Relaxed crystal structures

BAs (R3m), relaxed in r2SCAN:
{"group": "R3m", "cell": {"a": 3.369, "c": 41.736}, "sites": [["B", "3a", 0, 0, 0], ["B", "3a", 0, 0, 0.1336], ["B", "3a", 0, 0, 0.2672], ["B", "3a", 0, 0, 0.4002], ["B", "3a", 0, 0, 0.5338], ["As", "3a", 0, 0, 0.0501], ["As", "3a", 0, 0, 0.1836], ["As", "3a", 0, 0, 0.3167], ["As", "3a", 0, 0, 0.4502], ["As", "3a", 0, 0, 0.5838]]}

Os9Ir (R3m), relaxed in r2SCAN:
{"group": "R3m", "cell": {"a": 2.733, "c": 65.131}, "sites": [["Os", "3a", 0, 0, 0], ["Ir", "3a", 0, 0, 0.3672], ["Os", "3a", 0, 0, 0.7354], ["Os", "3a", 0, 0, 0.1016], ["Os", "3a", 0, 0, 0.8013], ["Os", "3a", 0, 0, 0.168], ["Os", "3a", 0, 0, 0.8677], ["Os", "3a", 0, 0, 0.2341], ["Os", "3a", 0, 0, 0.9342], ["Os", "3a", 0, 0, 0.3007]]}

ReOs9 (R3m), relaxed in r2SCAN:
{"group": "R3m", "cell": {"a": 2.737, "c": 65.175}, "sites": [["Os", "3a", 0, 0, 0], ["Re", "3a", 0, 0, 0.3668], ["Os", "3a", 0, 0, 0.735], ["Os", "3a", 0, 0, 0.1016], ["Os", "3a", 0, 0, 0.801], ["Os", "3a", 0, 0, 0.1677], ["Os", "3a", 0, 0, 0.8676], ["Os", "3a", 0, 0, 0.2338], ["Os", "3a", 0, 0, 0.9337], ["Os", "3a", 0, 0, 0.3002]]}

RuOs9 (R3m), relaxed in r2SCAN:
{"group": "R3m", "cell": {"a": 2.731, "c": 64.949}, "sites": [["Os", "3a", 0, 0, 0], ["Ru", "3a", 0, 0, 0.3663], ["Os", "3a", 0, 0, 0.7343], ["Os", "3a", 0, 0, 0.1007], ["Os", "3a", 0, 0, 0.8004], ["Os", "3a", 0, 0, 0.1673], ["Os", "3a", 0, 0, 0.8672], ["Os", "3a", 0, 0, 0.2336], ["Os", "3a", 0, 0, 0.9336], ["Os", "3a", 0, 0, 0.3005]]}

ReOs8Ir (R3m), relaxed in r2SCAN:
{"group": "R3m", "cell": {"a": 2.736, "c": 65.233}, "sites": [["Os", "3a", 0, 0, 0], ["Ir", "3a", 0, 0, 0.3674], ["Re", "3a", 0, 0, 0.7355], ["Os", "3a", 0, 0, 0.102], ["Os", "3a", 0, 0, 0.8019], ["Os", "3a", 0, 0, 0.1684], ["Os", "3a", 0, 0, 0.8681], ["Os", "3a", 0, 0, 0.2344], ["Os", "3a", 0, 0, 0.9344], ["Os", "3a", 0, 0, 0.3008]]}

Os4Ir (R3m), relaxed in r2SCAN:
{"group": "R3m", "cell": {"a": 2.731, "c": 65.266}, "sites": [["Os", "3a", 0, 0, 0], ["Ir", "3a", 0, 0, 0.3674], ["Os", "3a", 0, 0, 0.7348], ["Ir", "3a", 0, 0, 0.1016], ["Os", "3a", 0, 0, 0.8021], ["Os", "3a", 0, 0, 0.1681], ["Os", "3a", 0, 0, 0.8679], ["Os", "3a", 0, 0, 0.2344], ["Os", "3a", 0, 0, 0.9343], ["Os", "3a", 0, 0, 0.3006]]}

Re2B3 (R3m), relaxed in r2SCAN:
{"group": "R3m", "cell": {"a": 2.89, "c": 40.087}, "sites": [["Re", "3a", 0, 0, 0], ["Re", "3a", 0, 0, 0.426], ["Re", "3a", 0, 0, 0.8526], ["Re", "3a", 0, 0, 0.6121], ["B", "3a", 0, 0, 0.3706], ["B", "3a", 0, 0, 0.0549], ["B", "3a", 0, 0, 0.7976], ["B", "3a", 0, 0, 0.482], ["B", "3a", 0, 0, 0.5574], ["B", "3a", 0, 0, 0.9084]]}
